Relaxed point defects in LaCdAsO (R-3m)

Each is one defect in a periodic cell, named by the atoms that it adds and removes. Nearby atoms may have rearranged, and its site needn't be the most stable one. Unless it was free, the lattice is the bulk crystal's, which may come from another functional.

La in place of one As atom (As13Cd14La15O14, charge +2), loosely relaxed in r2SCAN:
56
Lattice="8.5293 7.3866 0 -2.1323 11.0798 0 0 4.9244 10.903" pbc="T T T"
Cd 2.144 8.581 0.937
Cd 6.411 8.616 0.902
Cd 4.716 12.352 0.894
Cd 4.162 4.945 0.966
Cd 0.143 12.265 0.967
Cd -0.517 4.87 1.052
Cd 6.264 15.629 1.155
As 0.087 2.355 1.893
As 1.893 6.082 1.868
As -0.041 9.774 1.878
As 4.273 9.864 1.868
As 2.359 13.515 1.854
As 4.215 17.26 1.883
La 6.336 13.469 3.593
La 2.071 3.652 3.915
La 2.191 11.202 3.933
La 6.487 18.405 3.901
La 4.253 7.405 3.99
La 0.437 7.672 4.037
La 6.426 10.552 3.97
La 3.828 15.102 4.015
O -0.301 5.133 4.53
O 0.05 12.333 4.534
O 4.447 12.491 4.501
O 6.459 15.635 4.542
O 6.434 8.408 4.608
O 2.302 8.78 4.626
O 1.924 16.115 4.606
O 6.363 10.892 6.244
O 2.238 11.233 6.246
O -0.167 14.807 6.201
O 6.518 18.32 6.195
O 4.264 7.403 6.336
O 0.223 7.516 6.312
O 4.072 14.882 6.28
La -0.011 4.93 6.891
La 0.006 12.321 6.883
La 4.259 12.36 6.905
La 6.478 16.021 6.905
La 2.227 8.691 7.048
La 2.07 16.066 7.023
La 4.269 19.651 7.009
As 6.413 13.558 8.926
As 6.393 20.964 8.883
As 2.139 6.162 9.037
As -0.031 9.879 8.959
As 4.283 9.906 9.032
As 2.105 13.551 8.974
As 4.336 17.243 8.969
Cd 0.018 7.427 9.907
Cd 2.062 11.07 9.946
Cd 6.457 11.08 9.942
Cd 4.253 14.769 9.87
Cd 2.201 18.475 9.911
Cd -0.063 14.736 9.953
Cd 6.451 18.584 9.957

La in place of one As atom (As13Cd14La15O14, charge +4), loosely relaxed in r2SCAN:
56
Lattice="8.5293 7.3866 0 -2.1323 11.0798 0 0 4.9244 10.903" pbc="T T T"
Cd -0.018 4.935 0.795
Cd 4.335 12.327 0.842
Cd 6.389 15.981 0.813
Cd 4.213 4.948 0.915
Cd 2.167 8.636 0.883
Cd 6.393 8.573 0.904
Cd 0.003 12.296 0.941
As -0.035 2.498 1.898
As 2.046 6.174 1.907
As -0.005 9.78 1.91
As 4.303 9.896 1.911
As 2.197 13.541 1.901
As 4.276 17.161 1.912
La 6.431 13.535 3.261
La 2.051 3.653 3.906
La 2.124 11.165 3.899
La 6.463 18.425 3.897
La 4.265 7.382 4.019
La 0.475 7.658 4.094
La 6.382 10.54 4.095
La 3.801 15.036 4.081
O -0.44 5.144 4.446
O 4.725 12.602 4.432
O 6.417 15.482 4.435
O -0.006 12.319 4.52
O 1.912 16.098 4.646
O 6.43 8.373 4.651
O 2.318 8.78 4.656
O 2.277 11.306 6.181
O -0.252 14.782 6.188
O 6.5 18.242 6.17
O 0.214 7.478 6.327
O 6.394 10.862 6.319
O 4.083 14.879 6.316
O 4.253 7.387 6.363
La -0.062 4.921 6.867
La -0.003 12.322 6.863
La 4.3 12.379 6.86
La 6.442 15.967 6.873
La 2.049 16.072 7.039
La 2.239 8.684 7.054
La 4.288 19.568 7.054
As -0.061 9.907 8.93
As 2.126 13.547 8.947
As 6.395 13.544 8.934
As 6.411 20.865 8.938
As 2.109 6.168 9.036
As 4.279 9.883 9.014
As 4.324 17.22 8.973
Cd -0.027 7.424 9.833
Cd 6.434 11.078 9.846
Cd 2.105 11.092 9.854
Cd -0.012 14.752 9.85
Cd 4.261 14.754 9.863
Cd 2.159 18.462 9.885
Cd 6.397 18.476 10.219

La in place of one As atom (As13Cd14La15O14, charge +6), relaxed in r2SCAN:
56
Lattice="8.5293 7.3866 0 -2.1323 11.0798 0 0 4.9244 10.903" pbc="T T T"
Cd 0.322 4.741 0.77
Cd 3.953 12.113 0.805
Cd 6.412 16.359 0.77
Cd 4.225 4.965 0.904
Cd 2.18 8.644 0.883
Cd 6.401 8.554 0.894
Cd -0.005 12.312 0.955
As -0.054 2.452 1.939
As 2.088 6.206 1.947
As 0.035 9.802 1.947
As 4.338 9.84 1.95
As 2.151 13.587 1.942
As 4.259 17.159 1.947
La 6.407 13.535 3.096
La 2.066 3.641 3.928
La 2.116 11.15 3.928
La 6.459 18.431 3.953
La 4.264 7.378 4.065
La 0.441 7.645 4.109
La 6.399 10.566 4.125
La 3.825 15.026 4.117
O -0.518 5.201 4.384
O 4.78 12.622 4.384
O 6.414 15.407 4.369
O -0.007 12.317 4.543
O 6.443 8.38 4.685
O 2.309 8.767 4.677
O 1.91 16.085 4.674
O 2.277 11.32 6.199
O -0.271 14.799 6.21
O 6.519 18.207 6.231
O 0.166 7.493 6.348
O 4.11 14.906 6.347
O 4.267 7.385 6.403
O 6.419 10.863 6.353
La -0.078 4.951 6.849
La 4.316 12.386 6.847
La 6.433 15.909 6.846
La 0.033 12.333 6.851
La 2.244 8.676 7.042
La 2.015 16.072 7.036
La 4.256 19.58 7.048
As 6.395 13.519 8.92
As 2.145 13.557 8.932
As 2.095 6.172 9.039
As -0.004 9.854 9.024
As 4.266 9.898 8.986
As 6.427 20.936 9.016
As 4.27 17.215 9.082
Cd -0.056 7.339 9.837
Cd 2.153 11.15 9.846
Cd 6.37 11.079 9.83
Cd 4.293 14.694 9.838
Cd 6.407 18.469 9.782
Cd 0.074 14.784 9.851
Cd 2.081 18.529 9.884

La in place of one As atom (As13Cd14La15O14, charge -2), relaxed in r2SCAN:
56
Lattice="8.5293 7.3866 0 -2.1323 11.0798 0 0 4.9244 10.903" pbc="T T T"
Cd 4.255 4.95 0.914
Cd 2.144 8.617 0.902
Cd 6.384 8.592 0.891
Cd -0.007 12.314 0.926
Cd -0.639 5.287 1.493
Cd 4.912 12.682 1.481
Cd 6.388 15.248 1.493
As -0.009 2.502 1.808
As 2.059 6.109 1.827
As -0.036 9.836 1.828
As 4.25 9.917 1.801
As 2.166 13.512 1.82
As 4.336 17.194 1.832
La 2.017 3.681 3.92
La 4.254 7.377 3.874
La 0.374 7.658 3.882
La 6.378 10.618 3.888
La 2.173 11.177 3.921
La 3.841 14.943 3.881
La 6.454 18.383 3.911
La 6.414 13.532 4.274
O 6.422 8.422 4.516
O 2.291 8.767 4.51
O 0.001 12.341 4.518
O 1.959 16.093 4.503
O -0.098 4.809 4.622
O 4.266 12.372 4.577
O 6.521 15.96 4.641
O 0.271 7.352 6.203
O 4.237 7.396 6.235
O 6.257 10.922 6.203
O 2.188 11.146 6.244
O -0.005 14.808 6.24
O 4.052 14.785 6.202
O 6.438 18.451 6.209
La 0.055 4.909 6.931
La 2.193 8.645 6.908
La -0.001 12.321 6.851
La 4.234 12.315 6.91
La 2.106 16.037 6.908
La 4.268 19.643 6.905
La 6.443 16.095 6.95
As -0.009 9.892 8.781
As 4.316 17.254 8.802
As 6.409 20.884 8.772
As 6.406 13.556 8.935
As 2.14 6.17 9
As 4.284 9.86 9.009
As 2.121 13.562 8.982
Cd 0.002 7.532 9.91
Cd 2.032 11.032 9.927
Cd 6.544 11.021 9.919
Cd -0.123 14.709 9.926
Cd 4.27 14.894 9.909
Cd 2.26 18.401 9.926
Cd 6.425 18.474 10.012

La in place of one As atom (As13Cd14La15O14, charge -4), loosely relaxed in r2SCAN:
56
Lattice="8.5293 7.3866 0 -2.1323 11.0798 0 0 4.9244 10.903" pbc="T T T"
Cd 4.263 4.934 0.907
Cd 2.17 8.621 0.918
Cd 6.372 8.57 0.943
Cd -0.066 12.28 0.909
Cd 4.927 12.714 1.481
Cd 6.358 15.262 1.515
Cd -0.66 5.318 1.562
As 2.128 13.465 1.697
As -0.027 2.518 1.801
As 2.075 6.1 1.802
As -0.036 9.808 1.78
As 4.257 9.961 1.802
As 4.314 17.162 1.874
La 2.08 3.608 3.927
La 4.266 7.395 3.89
La 0.398 7.618 3.925
La 6.394 10.679 3.94
La 2.14 11.224 3.944
La 3.657 14.781 3.9
La 6.458 18.367 3.917
La 6.289 13.671 4.311
O 6.415 8.461 4.522
O 2.317 8.741 4.513
O -0.098 12.263 4.497
O 1.905 16.188 4.509
O -0.177 4.915 4.581
O 4.352 12.215 4.604
O 6.887 16.123 4.648
O 4.388 14.831 6.105
O 0.32 7.327 6.246
O -0.14 14.81 6.223
O 6.373 18.466 6.233
O 4.25 7.373 6.256
O 2.106 11.028 6.269
O 6.353 10.954 6.263
La 0.084 12.366 6.821
La -0.016 4.902 6.888
La 2.205 8.643 6.918
La 4.216 12.318 6.915
La 2.086 15.999 6.86
La 6.461 16.117 6.927
La 4.3 19.623 6.907
As 4.285 17.223 8.747
As -0.034 9.922 8.823
As 6.41 20.884 8.771
As 2.116 6.142 8.959
As 4.288 9.872 8.981
As 2.15 13.57 8.955
As 6.395 13.558 8.952
Cd -0.004 7.539 9.907
Cd 2.033 11.034 9.929
Cd 6.553 11.023 9.948
Cd -0.11 14.693 9.918
Cd 4.286 14.908 9.931
Cd 2.228 18.38 9.871
Cd 6.345 18.491 10.019

La in place of one As atom (As13Cd14La15O14, charge +3, atomic moments summing to 0.5 μB), relaxed in r2SCAN:
56
Lattice="8.5293 7.3866 0 -2.1323 11.0798 0 0 4.9244 10.903" pbc="T T T"
Cd 4.407 12.321 0.823
Cd -0.209 4.942 0.914
Cd 4.218 4.963 0.948
Cd 2.169 8.629 0.92
Cd 6.411 8.599 0.92
Cd 0.056 12.292 0.963
Cd 6.362 15.813 0.959
As 0.025 2.447 1.911
As 2.014 6.148 1.899
As -0.004 9.797 1.911
As 4.305 9.896 1.903
As 2.259 13.544 1.894
As 4.27 17.219 1.92
La 6.363 13.504 3.318
La 2.069 3.653 3.927
La 2.165 11.186 3.938
La 6.482 18.433 3.907
La 4.262 7.396 4.028
La 0.442 7.654 4.08
La 6.41 10.554 4.085
La 3.826 15.054 4.092
O -0.412 5.146 4.487
O 0.033 12.337 4.532
O 4.599 12.534 4.472
O 6.427 15.513 4.486
O 2.306 8.776 4.639
O 1.925 16.107 4.643
O 6.44 8.393 4.657
O 2.261 11.259 6.232
O -0.216 14.808 6.208
O 6.543 18.257 6.182
O 0.208 7.506 6.331
O 6.386 10.869 6.319
O 4.045 14.86 6.326
O 4.259 7.398 6.368
La -0.051 4.919 6.88
La 0.003 12.31 6.874
La 4.282 12.379 6.883
La 6.48 15.979 6.884
La 2.233 8.693 7.041
La 2.036 16.068 7.043
La 4.273 19.602 7.051
As -0.04 9.891 8.937
As 6.41 13.545 8.944
As 6.408 20.896 8.932
As 2.111 6.164 9.048
As 4.284 9.902 9.036
As 2.109 13.543 8.979
As 4.318 17.219 8.961
Cd -0.01 7.436 9.884
Cd 2.079 11.075 9.92
Cd 6.458 11.077 9.914
Cd -0.042 14.744 9.922
Cd 4.261 14.745 9.857
Cd 2.161 18.474 9.895
Cd 6.411 18.491 10.129

La in place of one As atom (As13Cd14La15O14, charge +1, atomic moments summing to 0.6 μB), relaxed in r2SCAN:
56
Lattice="8.5293 7.3866 0 -2.1323 11.0798 0 0 4.9244 10.903" pbc="T T T"
Cd 4.215 4.937 0.939
Cd 2.144 8.589 0.912
Cd 6.397 8.604 0.892
Cd 0.084 12.292 0.939
Cd 4.758 12.476 1.107
Cd -0.509 5.015 1.225
Cd 6.335 15.535 1.26
As 2.263 13.505 1.838
As 0.048 2.39 1.866
As 2.003 6.087 1.852
As -0.023 9.815 1.85
As 4.258 9.863 1.851
As 4.267 17.232 1.859
La 6.404 13.502 3.838
La 2.033 3.67 3.936
La 0.411 7.662 3.945
La 6.403 10.565 3.925
La 2.175 11.195 3.932
La 6.464 18.379 3.92
La 4.25 7.382 3.963
La 3.845 15.031 3.963
O 0.031 12.344 4.539
O 4.367 12.438 4.495
O 6.426 15.848 4.527
O -0.149 4.979 4.557
O 6.421 8.412 4.578
O 2.274 8.749 4.581
O 1.958 16.087 4.581
O 6.313 10.911 6.223
O -0.097 14.799 6.248
O 6.488 18.374 6.224
O 4.259 7.401 6.311
O 0.145 7.491 6.261
O 2.208 11.172 6.251
O 4.092 14.848 6.258
La 0.044 4.918 6.908
La 0.007 12.323 6.869
La 4.255 12.327 6.885
La 6.468 16.047 6.892
La 2.194 8.676 6.982
La 2.1 16.049 6.989
La 4.259 19.657 6.972
As 6.407 13.556 8.906
As 6.399 20.938 8.899
As 2.13 6.176 8.991
As -0.029 9.883 8.967
As 4.276 9.889 9.002
As 2.118 13.551 8.968
As 4.324 17.251 8.989
Cd 0.003 7.447 9.927
Cd 2.072 11.063 9.939
Cd 6.466 11.073 9.935
Cd -0.059 14.747 9.937
Cd 4.263 14.799 9.896
Cd 2.195 18.46 9.917
Cd 6.432 18.544 9.945

La in place of one As atom (As13Cd14La15O14, charge +5, atomic moments summing to 0.4 μB), loosely relaxed in r2SCAN:
56
Lattice="8.5293 7.3866 0 -2.1323 11.0798 0 0 4.9244 10.903" pbc="T T T"
Cd 0.133 4.856 0.772
Cd 4.191 12.243 0.82
Cd 6.401 16.135 0.787
Cd 4.218 4.953 0.908
Cd 2.168 8.645 0.875
Cd 6.398 8.566 0.895
Cd -0.004 12.307 0.94
As -0.045 2.483 1.91
As 2.068 6.194 1.923
As 0.01 9.793 1.917
As 4.317 9.87 1.923
As 2.175 13.556 1.91
As 4.27 17.158 1.92
La 6.427 13.537 3.186
La 2.049 3.651 3.919
La 2.116 11.159 3.915
La 6.464 18.421 3.923
La 4.269 7.378 4.048
La 0.461 7.663 4.106
La 6.396 10.548 4.117
La 3.816 15.026 4.096
O -0.464 5.169 4.42
O 4.756 12.606 4.414
O 6.415 15.456 4.403
O -0.007 12.323 4.515
O 6.437 8.371 4.665
O 2.319 8.774 4.665
O 1.911 16.087 4.655
O 2.273 11.322 6.188
O -0.255 14.793 6.204
O 6.522 18.223 6.193
O 0.189 7.501 6.338
O 6.419 10.854 6.341
O 4.083 14.897 6.329
O 4.258 7.381 6.387
La 0.009 12.32 6.842
La -0.069 4.931 6.856
La 4.304 12.386 6.854
La 6.436 15.94 6.852
La 2.244 8.677 7.048
La 2.023 16.07 7.036
La 4.274 19.568 7.049
As 2.127 13.549 8.941
As 6.39 13.535 8.928
As 2.094 6.172 9.033
As -0.057 9.898 8.972
As 4.279 9.886 9.003
As 4.316 17.219 9.027
As 6.415 20.872 8.979
Cd -0.046 7.395 9.827
Cd 2.128 11.112 9.841
Cd 6.411 11.084 9.833
Cd 0.015 14.769 9.84
Cd 4.264 14.724 9.853
Cd 2.125 18.48 9.882
Cd 6.397 18.47 10.14

La in place of one As atom (As13Cd14La15O14, charge -1, atomic moments summing to 0.6 μB), loosely relaxed in r2SCAN:
56
Lattice="8.5293 7.3866 0 -2.1323 11.0798 0 0 4.9244 10.903" pbc="T T T"
Cd 4.198 4.933 0.921
Cd 2.158 8.634 0.903
Cd 6.391 8.608 0.884
Cd 0.044 12.292 0.934
Cd 4.974 12.683 1.426
Cd -0.662 5.202 1.476
Cd 6.315 15.287 1.5
As 0.032 2.463 1.815
As 1.978 6.112 1.81
As -0.076 9.793 1.803
As 4.269 9.963 1.792
As 2.263 13.491 1.795
As 4.267 17.219 1.831
La 2.017 3.673 3.924
La 4.241 7.387 3.886
La 0.395 7.673 3.879
La 6.412 10.579 3.906
La 2.193 11.196 3.91
La 3.833 14.99 3.897
La 6.449 18.386 3.901
La 6.417 13.511 4.386
O 6.412 8.395 4.541
O 2.282 8.787 4.517
O 0.015 12.329 4.524
O 4.307 12.415 4.549
O 1.944 16.11 4.516
O -0.115 4.785 4.617
O 6.511 15.923 4.642
O 0.264 7.332 6.168
O 4.227 7.403 6.239
O 6.253 10.957 6.2
O 2.209 11.16 6.226
O -0.006 14.808 6.232
O 4.085 14.797 6.197
O 6.441 18.442 6.198
La 2.198 8.642 6.932
La -0.001 12.319 6.869
La 4.221 12.31 6.934
La 2.104 16.044 6.93
La 4.266 19.645 6.933
La 0.07 4.891 6.952
La 6.426 16.111 6.971
As -0.007 9.883 8.77
As 4.312 17.261 8.804
As 6.402 20.887 8.773
As 6.41 13.553 8.931
As 2.138 6.17 8.998
As 4.274 9.87 9.01
As 2.123 13.57 8.98
Cd 0.005 7.522 9.908
Cd 2.024 11.046 9.908
Cd 6.53 11.021 9.924
Cd -0.118 14.71 9.906
Cd 4.276 14.891 9.895
Cd 2.248 18.416 9.903
Cd 6.44 18.48 9.986

La in place of one As atom (As13Cd14La15O14, charge -3, atomic moments summing to 0.4 μB), relaxed in r2SCAN:
56
Lattice="8.5293 7.3866 0 -2.1323 11.0798 0 0 4.9244 10.903" pbc="T T T"
Cd 4.253 4.943 0.904
Cd 2.162 8.624 0.911
Cd 6.373 8.581 0.931
Cd -0.051 12.284 0.913
Cd -0.64 5.308 1.536
Cd 4.927 12.709 1.476
Cd 6.364 15.25 1.52
As 2.135 13.482 1.742
As -0.021 2.513 1.802
As 2.067 6.108 1.807
As -0.04 9.813 1.794
As 4.252 9.96 1.792
As 4.315 17.174 1.865
La 2.052 3.635 3.924
La 4.259 7.396 3.878
La 0.393 7.641 3.908
La 6.387 10.66 3.917
La 2.154 11.219 3.939
La 3.702 14.837 3.88
La 6.46 18.367 3.918
La 6.357 13.599 4.311
O 6.404 8.458 4.52
O 2.309 8.768 4.508
O -0.081 12.28 4.517
O 1.925 16.164 4.517
O -0.133 4.85 4.585
O 4.328 12.271 4.594
O 6.767 16.052 4.643
O 4.348 14.806 6.124
O 0.342 7.306 6.221
O 4.235 7.378 6.249
O 6.328 10.96 6.246
O -0.074 14.813 6.235
O 6.368 18.458 6.226
O 2.157 11.084 6.261
La 0.035 12.339 6.845
La 0.014 4.898 6.903
La 2.197 8.647 6.914
La 4.232 12.315 6.917
La 2.064 16.044 6.887
La 6.408 16.098 6.934
La 4.292 19.634 6.907
As -0.03 9.906 8.794
As 4.28 17.238 8.765
As 6.412 20.88 8.777
As 2.139 13.571 8.95
As 2.123 6.153 8.979
As 4.287 9.87 8.996
As 6.401 13.551 8.956
Cd -0.006 7.538 9.908
Cd 2.025 11.036 9.921
Cd 6.552 11.017 9.944
Cd -0.11 14.699 9.919
Cd 4.279 14.903 9.918
Cd 2.232 18.392 9.898
Cd 6.371 18.477 10.015

Cd in place of one O atom (As14Cd15La14O13, charge +2), loosely relaxed in r2SCAN:
56
Lattice="8.5293 7.3866 0 -2.1323 11.0798 0 0 4.9244 10.903" pbc="T T T"
Cd -0.001 12.312 0.907
Cd 0.015 4.886 0.991
Cd 4.24 4.937 0.968
Cd 6.425 8.58 0.958
Cd 2.147 8.658 0.961
Cd 4.245 12.304 0.99
Cd 6.417 16.019 0.975
As 0.011 2.432 1.899
As 2.116 6.174 1.887
As 4.299 9.837 1.887
As -0.005 9.861 1.888
As 2.121 13.543 1.867
As 4.279 17.211 1.9
As 6.405 13.537 1.99
La 2.12 3.697 3.913
La 0.026 7.391 3.921
La 4.252 7.373 3.915
La 2.143 11.066 3.915
La 6.407 11.07 3.926
La 4.217 14.761 3.918
La 6.396 18.449 3.958
O 4.252 12.309 4.521
O 0.037 4.837 4.563
O 2.06 8.644 4.557
O 6.408 8.59 4.605
O -0.006 12.326 4.602
O 6.411 16.041 4.608
O 2.183 16.073 4.556
O 0.006 7.242 6.254
O 4.144 7.468 6.255
O 2.208 11.114 6.255
O 6.325 11.122 6.257
O 4.257 14.689 6.253
O 0.129 14.842 6.255
La 0.071 4.854 6.867
La 2.052 8.615 6.87
La 6.01 8.846 6.88
La 4.263 12.307 6.855
La 0.393 12.538 6.871
La 6.401 15.538 6.866
La 2.173 16.092 6.869
Cd 6.393 18.446 7.433
As 2.137 6.162 8.94
As -0.058 9.885 8.93
As 4.316 17.283 8.92
As 6.403 20.859 8.92
As 4.134 9.891 9.011
As 6.435 13.425 9.018
As 2.217 13.656 9.004
Cd 0.002 7.388 9.885
Cd 6.372 10.964 9.932
Cd 2.044 11.179 9.926
Cd -0.01 14.774 9.892
Cd 4.379 14.814 9.918
Cd 2.13 18.477 9.895
Cd 6.397 18.46 10.238

Cd in place of one O atom (As14Cd15La14O13, charge -2), loosely relaxed in r2SCAN:
56
Lattice="8.5293 7.3866 0 -2.1323 11.0798 0 0 4.9244 10.903" pbc="T T T"
Cd 4.255 12.307 0.916
Cd 6.404 16.005 0.892
Cd 4.297 4.953 1.039
Cd 2.209 8.545 0.979
Cd 6.571 8.647 1.033
Cd -0.103 12.353 1.021
Cd 0.047 4.632 1.071
As 4.342 9.822 1.844
As 0.074 9.809 1.894
As 2.139 13.533 1.886
As 6.455 13.5 1.86
As 2.115 6.092 1.965
As 4.311 17.248 2.051
As 0.007 2.307 2.438
La 6.554 18.105 3.817
La 0.049 7.271 3.964
La 4.171 7.364 4.018
La 2.31 11.048 3.98
La 6.351 11.16 4.028
La 0.058 14.75 4.012
La 4.215 14.77 3.98
O 0.041 4.943 4.618
O 2.059 8.566 4.58
O 0.543 12.45 4.606
O 4.284 12.393 4.577
O 6.461 15.787 4.553
O 2.168 16.027 4.616
O 5.402 9.192 4.786
O 0.037 7.248 6.316
O 2.388 11.01 6.323
O 4.262 14.683 6.327
O 0.123 14.889 6.343
O 4.036 7.319 6.388
O 6.371 11.32 6.393
Cd 6.316 18.656 6.737
La 0.511 12.56 6.848
La 0.05 4.841 6.913
La 2.011 8.594 6.893
La 5.846 8.913 6.922
La 6.393 15.588 6.89
La 2.189 16.097 6.945
La 4.282 12.349 6.956
As -0.22 10.004 8.445
As 6.365 20.8 8.843
As 4.312 17.297 8.898
As 2.072 6.169 9.095
As 2.19 13.536 9.113
As 6.495 13.526 9.133
As 4.111 9.927 9.178
Cd 0.029 7.691 9.925
Cd -0.066 14.721 9.875
Cd 2.144 18.43 9.933
Cd 1.79 10.956 9.962
Cd 6.454 11.02 9.974
Cd 4.332 14.839 9.955
Cd 6.458 18.392 10.031

Cd in place of one O atom (As14Cd15La14O13, charge -4), loosely relaxed in r2SCAN:
56
Lattice="8.5293 7.3866 0 -2.1323 11.0798 0 0 4.9244 10.903" pbc="T T T"
Cd 4.124 4.962 0.899
Cd 6.598 8.654 1.045
Cd -0.181 12.261 0.979
Cd 4.243 12.324 0.951
Cd 6.448 16.119 0.952
Cd -0.047 4.571 1.06
Cd 1.978 8.699 1.118
As 2.044 13.527 1.758
As 1.983 6.145 1.917
As 4.292 9.833 1.912
As 6.406 13.542 1.857
As 4.105 17.158 1.893
As -0.065 9.938 2.294
As 0.104 2.259 2.542
La 5.992 18.092 3.8
La 2.242 3.803 4.007
La -0.106 7.365 4.005
La 4.14 7.4 3.99
La 6.407 11.04 4.022
La 2.241 11.111 4.023
La 4.032 14.619 4.038
O -0.078 4.979 4.608
O 2.112 8.585 4.606
O 6.039 8.653 4.621
O 4.383 12.282 4.596
O 6.188 15.672 4.594
O 2.158 16.152 4.616
O 1.564 13.212 4.828
O -0.021 7.285 6.314
O 6.323 11.088 6.349
O 0.069 15.084 6.339
O 4.089 7.371 6.379
O 2.42 10.985 6.359
O 4.13 14.648 6.392
Cd 6.786 18.618 6.514
La 0.02 4.885 6.889
La 2.007 8.632 6.902
La 6.061 8.71 6.917
La 0.716 12.753 6.877
La 6.289 15.627 6.92
La 4.34 12.268 6.963
La 2.155 16.135 6.97
As 6.471 20.618 8.396
As -0.19 10.023 8.512
As 4.291 17.224 8.986
As 2.019 6.128 9.067
As 4.203 9.893 9.072
As 6.469 13.45 9.094
As 2.125 13.615 9.277
Cd -0.032 7.673 9.924
Cd 6.69 10.883 9.87
Cd 1.856 10.992 9.925
Cd -0.328 14.652 9.913
Cd 2.096 18.406 9.907
Cd 4.353 14.774 10.01
Cd 6.45 18.498 10.015

Cd in place of one O atom (As14Cd15La14O13, charge -1, atomic moments summing to 0.4 μB), loosely relaxed in r2SCAN:
56
Lattice="8.5293 7.3866 0 -2.1323 11.0798 0 0 4.9244 10.903" pbc="T T T"
Cd 4.265 12.321 0.923
Cd 6.431 15.984 0.91
Cd 4.282 4.941 1.034
Cd 2.22 8.55 0.966
Cd 6.578 8.652 1.038
Cd -0.108 12.35 1.013
Cd 0.043 4.622 1.078
As 4.346 9.833 1.812
As 2.11 6.093 1.944
As 0.085 9.807 1.886
As 2.136 13.521 1.867
As 6.46 13.492 1.878
As 4.317 17.234 1.999
As 0.014 2.306 2.448
La 6.562 18.11 3.81
La 0.048 7.269 3.958
La 4.152 7.378 4.001
La 2.3 11.051 3.981
La 6.353 11.152 4.018
La 0.06 14.754 4.012
La 4.212 14.757 3.972
O 0.054 4.942 4.622
O 2.061 8.565 4.578
O 0.529 12.443 4.621
O 4.281 12.387 4.574
O 6.45 15.828 4.561
O 2.184 16.019 4.607
O 5.438 9.157 4.758
O 0.024 7.246 6.313
O 2.372 11.027 6.328
O 4.258 14.682 6.32
O 0.121 14.873 6.344
O 4.039 7.327 6.375
O 6.369 11.296 6.388
Cd 6.288 18.629 6.837
La 0.06 4.835 6.919
La 2.006 8.595 6.897
La 5.821 8.927 6.917
La 0.48 12.526 6.863
La 6.416 15.572 6.901
La 2.182 16.095 6.936
La 4.293 12.353 6.953
As -0.213 9.973 8.515
As 4.316 17.323 8.858
As 6.36 20.835 8.924
As 2.085 6.18 9.079
As 6.499 13.524 9.124
As 2.2 13.554 9.085
As 4.09 9.936 9.159
Cd 0.033 7.655 9.946
Cd -0.035 14.749 9.876
Cd 4.347 14.856 9.928
Cd 2.146 18.452 9.924
Cd 1.8 10.988 9.974
Cd 6.402 11.031 9.97
Cd 6.449 18.394 10.056

Cd in place of one O atom (As14Cd15La14O13, charge -3, atomic moments summing to 0.5 μB), loosely relaxed in r2SCAN:
56
Lattice="8.5293 7.3866 0 -2.1323 11.0798 0 0 4.9244 10.903" pbc="T T T"
Cd 4.257 12.312 0.926
Cd 6.349 16.071 0.89
Cd 4.373 4.991 1.032
Cd 2.211 8.547 0.977
Cd 6.604 8.629 1.034
Cd -0.117 12.36 1.035
Cd 0.046 4.605 1.08
As 4.358 9.815 1.834
As 6.462 13.532 1.843
As 2.135 6.081 1.948
As 0.078 9.803 1.886
As 2.142 13.556 1.887
As 4.305 17.294 2.188
As 0.006 2.303 2.502
La 6.598 18.073 3.819
La 0.053 7.28 3.961
La 4.166 7.371 4.034
La 2.315 11.047 3.977
La 6.331 11.17 4.024
La 0.065 14.761 4.012
La 4.206 14.788 3.993
O 0.032 4.965 4.61
O 2.056 8.564 4.584
O 4.295 12.398 4.585
O 0.587 12.477 4.579
O 6.47 15.773 4.563
O 2.174 16.026 4.636
O 5.337 9.228 4.793
O 0.049 7.259 6.319
O 2.364 11.009 6.313
O 4.253 14.698 6.34
O 0.115 14.899 6.334
O 4.028 7.307 6.402
O 6.367 11.321 6.382
Cd 6.323 18.656 6.689
La 0.517 12.551 6.823
La 0.045 4.849 6.903
La 2.013 8.595 6.903
La 5.851 8.915 6.926
La 6.399 15.611 6.907
La 4.285 12.353 6.967
La 2.183 16.086 6.963
As -0.231 10.001 8.467
As 6.364 20.706 8.627
As 4.303 17.289 8.919
As 2.059 6.138 9.108
As 2.163 13.533 9.121
As 6.484 13.496 9.123
As 4.132 9.926 9.169
Cd 0.017 7.68 9.927
Cd -0.164 14.663 9.866
Cd 2.129 18.424 9.94
Cd 1.802 10.943 9.962
Cd 6.548 10.962 9.96
Cd 4.322 14.828 9.952
Cd 6.45 18.434 10.033

Cd in place of one As atom (As13Cd15La14O14, charge -1), loosely relaxed in r2SCAN:
56
Lattice="8.5293 7.3866 0 -2.1323 11.0798 0 0 4.9244 10.903" pbc="T T T"
Cd 4.311 12.272 0.734
Cd -0.13 4.772 0.96
Cd 4.225 4.93 0.988
Cd 2.154 8.604 0.974
Cd 6.414 8.674 0.958
Cd 0.123 12.241 0.979
Cd 6.238 15.958 1
As 0.108 2.347 1.909
As 2.027 6.118 1.87
As -0.034 9.768 1.881
As 4.276 9.905 1.878
As 2.282 13.518 1.864
As 4.182 17.318 1.923
Cd 6.391 13.524 2.054
La 2.141 3.677 3.993
La -0.014 7.377 4.026
La 4.246 7.393 3.988
La 2.148 11.086 3.986
La 6.442 11.051 4.018
La 4.268 14.82 4.026
La 6.392 18.452 3.983
O 0.081 4.829 4.638
O 2.143 8.64 4.584
O 6.39 8.594 4.6
O 0.041 12.31 4.589
O 4.226 12.29 4.598
O 2.12 16.045 4.586
O 6.404 16.085 4.649
O 0.022 7.352 6.298
O 4.236 7.396 6.294
O 2.155 11.068 6.295
O 6.383 11.106 6.307
O 0.064 14.764 6.296
O 4.259 14.758 6.31
O 6.409 18.503 6.29
La 0.027 4.908 6.929
La 2.151 8.635 6.909
La 0.004 12.303 6.912
La 4.27 12.314 6.896
La 2.123 16.009 6.909
La 6.43 16.041 6.94
La 4.285 19.7 6.917
As -0.02 9.851 8.89
As 4.281 17.247 8.857
As 6.374 20.929 8.868
As 2.145 6.137 8.982
As 4.255 9.881 8.983
As 2.108 13.539 8.975
As 6.411 13.552 8.973
Cd 0.034 7.396 9.907
Cd 2.071 11.055 9.924
Cd 6.417 11.08 9.929
Cd -0.066 14.722 9.941
Cd 4.251 14.757 9.851
Cd 2.144 18.483 9.862
Cd 6.407 18.491 10.057
